Relaxed structures from a DFT study of Bi on Si's site next to interstitial H in Si (Fd-3m)

They can include metastable forms, forms that only their symmetry keeps from distorting, and reference structures, such as a clean host or a free molecule. Many lattices were held, and may come from another functional. Learned potentials proposed many of the starting structures, and made any amorphous part.

A supercell with the defect (1 Bi, 1 H and 63 Si atoms), relaxed in r2SCAN:
65
Lattice="10.8884 0 0 0 0 10.8885 0 -10.8885 0" pbc="T T T"
Si 6.219 -4.845 0.587
Si 3.323 -1.948 0.587
Si 0.661 -10.194 0.681
Si 6.125 -10.202 0.679
Si 3.411 -7.495 0.667
Si 8.861 -7.505 0.68
Si 0.672 -4.755 0.667
Si 8.853 -2.042 0.679
Si 10.182 -8.872 2.043
Si 4.764 -8.847 2.041
Si 1.967 -6.2 1.984
Si 7.516 -6.146 2.031
Si 10.208 -3.402 2.041
Si 2.021 -0.651 2.031
Si 7.501 -0.665 2.027
Bi 4.582 -3.586 2.225
Si 3.403 -10.212 3.402
Si 8.837 -10.218 3.41
Si 0.637 -7.529 3.392
Si 6.14 -7.495 3.394
Si 8.843 -4.763 3.402
Si 0.671 -2.027 3.395
Si 6.219 -1.948 3.485
Si 2.93 -5.236 3.876
Si 2.048 -8.849 4.759
Si 7.489 -8.849 4.765
Si 4.822 -6.2 4.838
H 2.041 -6.123 4.763
Si 10.205 -6.118 4.76
Si 7.516 -3.394 4.785
Si 1.966 -3.345 4.838
Si 4.772 -0.651 4.785
Si 10.207 -0.677 4.764
Si 0.684 -10.207 6.12
Si 6.125 -10.195 6.143
Si 8.847 -7.482 6.12
Si 6.138 -4.757 6.134
Si 3.409 -2.028 6.133
Si 8.86 -2.041 6.143
Si 3.418 -7.53 6.17
Si 0.636 -4.749 6.17
Si 4.767 -8.872 7.513
Si 10.213 -8.841 7.48
Si 2.047 -6.12 7.488
Si 7.491 -6.125 7.486
Si 4.763 -3.403 7.486
Si 10.183 -3.4 7.514
Si 2.041 -0.675 7.486
Si 7.49 -0.676 7.482
Si 8.849 -10.206 8.844
Si 0.684 -7.482 8.846
Si 6.129 -7.503 8.834
Si 0.664 -2.037 8.834
Si 6.125 -2.041 8.84
Si 3.395 -10.216 8.856
Si 3.402 -4.764 8.851
Si 8.839 -4.771 8.856
Si 2.041 -8.848 10.205
Si 7.492 -8.844 10.203
Si 4.775 -6.146 10.178
Si 10.208 -6.125 10.204
Si 2.021 -3.392 10.178
Si 7.502 -3.389 10.191
Si 4.777 -0.665 10.191
Si 10.211 -0.675 10.204

A supercell with the defect (1 Bi, 1 H and 63 Si atoms), relaxed in HSE06:
65
Lattice="10.8884 0 0 0 0 10.8885 0 -10.8885 0" pbc="T T T"
Si 6.215 -4.839 0.59
Si 3.328 -1.952 0.591
Si 0.663 -10.194 0.68
Si 6.126 -10.201 0.679
Si 3.412 -7.494 0.667
Si 8.862 -7.504 0.679
Si 0.672 -4.754 0.667
Si 8.853 -2.041 0.679
Si 10.183 -8.871 2.042
Si 4.764 -8.847 2.041
Si 1.969 -6.197 1.984
Si 7.516 -6.144 2.03
Si 10.207 -3.402 2.041
Si 2.023 -0.651 2.03
Si 7.502 -0.665 2.026
Bi 4.578 -3.589 2.228
Si 3.403 -10.212 3.402
Si 8.838 -10.217 3.41
Si 0.639 -7.527 3.391
Si 6.14 -7.495 3.393
Si 8.842 -4.763 3.402
Si 0.672 -2.027 3.393
Si 6.215 -1.952 3.478
Si 2.914 -5.253 3.891
Si 2.049 -8.847 4.758
Si 7.49 -8.848 4.764
Si 4.821 -6.197 4.836
H 2.024 -6.142 4.782
Si 10.207 -6.117 4.758
Si 7.515 -3.392 4.783
Si 1.969 -3.346 4.836
Si 4.774 -0.652 4.783
Si 10.208 -0.676 4.764
Si 0.685 -10.206 6.12
Si 6.125 -10.195 6.143
Si 8.848 -7.481 6.119
Si 6.138 -4.755 6.133
Si 3.411 -2.029 6.133
Si 8.86 -2.041 6.142
Si 3.418 -7.528 6.168
Si 0.638 -4.749 6.168
Si 4.766 -8.871 7.512
Si 10.214 -8.841 7.479
Si 2.048 -6.119 7.486
Si 7.491 -6.125 7.485
Si 4.763 -3.403 7.486
Si 10.183 -3.4 7.512
Si 2.041 -0.675 7.485
Si 7.491 -0.676 7.482
Si 8.849 -10.205 8.843
Si 0.685 -7.482 8.845
Si 6.129 -7.503 8.834
Si 0.664 -2.038 8.834
Si 6.126 -2.041 8.84
Si 3.395 -10.216 8.856
Si 3.402 -4.764 8.852
Si 8.839 -4.771 8.856
Si 2.042 -8.846 10.204
Si 7.492 -8.843 10.203
Si 4.776 -6.144 10.179
Si 10.209 -6.125 10.204
Si 2.022 -3.39 10.179
Si 7.502 -3.388 10.191
Si 4.779 -0.664 10.191
Si 10.211 -0.674 10.203

A supercell with the defect (1 Bi, 1 H and 63 Si atoms), relaxed in PBEsol:
65
Lattice="10.8884 0 0 0 0 10.8885 0 -10.8885 0" pbc="T T T"
Si 6.212 -4.836 0.593
Si 3.331 -1.955 0.593
Si 0.662 -10.191 0.68
Si 6.128 -10.199 0.677
Si 3.415 -7.493 0.664
Si 8.865 -7.504 0.679
Si 0.672 -4.75 0.665
Si 8.855 -2.039 0.677
Si 10.182 -8.872 2.045
Si 4.765 -8.848 2.041
Si 1.968 -6.198 1.979
Si 7.517 -6.143 2.027
Si 10.206 -3.401 2.041
Si 2.024 -0.65 2.027
Si 7.499 -0.667 2.023
Bi 4.555 -3.613 2.252
Si 3.404 -10.213 3.401
Si 8.835 -10.221 3.412
Si 0.641 -7.524 3.391
Si 6.142 -7.494 3.39
Si 8.841 -4.762 3.401
Si 0.672 -2.025 3.39
Si 6.212 -1.954 3.477
Si 2.906 -5.261 3.9
Si 2.052 -8.844 4.755
Si 7.49 -8.847 4.764
H 1.998 -6.169 4.81
Si 4.827 -6.199 4.836
Si 10.21 -6.113 4.756
Si 7.516 -3.39 4.782
Si 1.968 -3.34 4.836
Si 4.776 -0.651 4.782
Si 10.209 -0.676 4.764
Si 0.687 -10.203 6.117
Si 6.126 -10.193 6.143
Si 8.851 -7.479 6.117
Si 6.141 -4.753 6.133
Si 3.413 -2.026 6.132
Si 8.863 -2.04 6.142
Si 3.419 -7.527 6.167
Si 0.639 -4.747 6.167
Si 4.766 -8.873 7.515
Si 10.216 -8.839 7.477
Si 2.051 -6.116 7.482
Si 7.492 -6.125 7.483
Si 4.763 -3.403 7.486
Si 10.182 -3.4 7.515
Si 2.042 -0.674 7.483
Si 7.493 -0.674 7.478
Si 8.851 -10.204 8.841
Si 0.688 -7.479 8.842
Si 6.131 -7.502 8.832
Si 0.664 -2.035 8.832
Si 6.128 -2.039 8.836
Si 3.394 -10.219 8.859
Si 3.403 -4.764 8.853
Si 8.836 -4.773 8.859
Si 2.041 -8.845 10.204
Si 7.495 -8.842 10.201
Si 4.778 -6.143 10.177
Si 10.211 -6.125 10.204
Si 2.023 -3.388 10.178
Si 7.5 -3.385 10.192
Si 4.782 -0.667 10.193
Si 10.213 -0.672 10.202

A supercell with the defect (1 Bi, 1 H and 63 Si atoms), relaxed in RPBE:
65
Lattice="10.8884 0 0 0 0 10.8885 0 -10.8885 0" pbc="T T T"
Si 6.215 -4.838 0.59
Si 3.329 -1.951 0.59
Si 0.662 -10.191 0.679
Si 6.127 -10.199 0.677
Si 3.415 -7.493 0.664
Si 8.864 -7.504 0.679
Si 0.674 -4.751 0.664
Si 8.855 -2.039 0.677
Si 10.182 -8.872 2.044
Si 4.764 -8.847 2.041
Si 1.968 -6.198 1.979
Si 7.517 -6.144 2.028
Si 10.207 -3.402 2.041
Si 7.501 -0.665 2.023
Si 2.023 -0.65 2.028
Bi 4.557 -3.61 2.25
Si 3.404 -10.213 3.401
Si 8.836 -10.219 3.411
Si 0.639 -7.526 3.391
Si 6.142 -7.494 3.39
Si 8.842 -4.762 3.401
Si 0.673 -2.025 3.39
Si 6.216 -1.95 3.478
Si 2.905 -5.262 3.9
Si 2.051 -8.847 4.757
Si 7.49 -8.847 4.764
H 2.007 -6.16 4.799
Si 4.826 -6.199 4.837
Si 10.207 -6.116 4.757
Si 7.517 -3.39 4.782
Si 1.967 -3.341 4.837
Si 4.775 -0.65 4.782
Si 10.209 -0.676 4.764
Si 0.686 -10.205 6.118
Si 6.126 -10.193 6.143
Si 8.849 -7.48 6.118
Si 6.14 -4.752 6.132
Si 3.413 -2.026 6.132
Si 8.862 -2.04 6.142
Si 3.419 -7.528 6.168
Si 0.637 -4.748 6.169
Si 4.767 -8.872 7.514
Si 10.215 -8.84 7.478
Si 2.049 -6.118 7.486
Si 7.491 -6.124 7.484
Si 4.763 -3.403 7.486
Si 10.182 -3.4 7.515
Si 2.042 -0.675 7.484
Si 7.492 -0.674 7.479
Si 8.851 -10.204 8.841
Si 0.686 -7.481 8.844
Si 6.13 -7.502 8.832
Si 0.664 -2.036 8.832
Si 6.128 -2.04 8.837
Si 3.395 -10.218 8.857
Si 3.403 -4.763 8.852
Si 8.837 -4.772 8.858
Si 2.041 -8.846 10.204
Si 7.494 -8.842 10.202
Si 4.778 -6.144 10.177
Si 10.21 -6.125 10.204
Si 2.023 -3.388 10.177
Si 7.501 -3.386 10.192
Si 4.782 -0.666 10.192
Si 10.213 -0.672 10.202
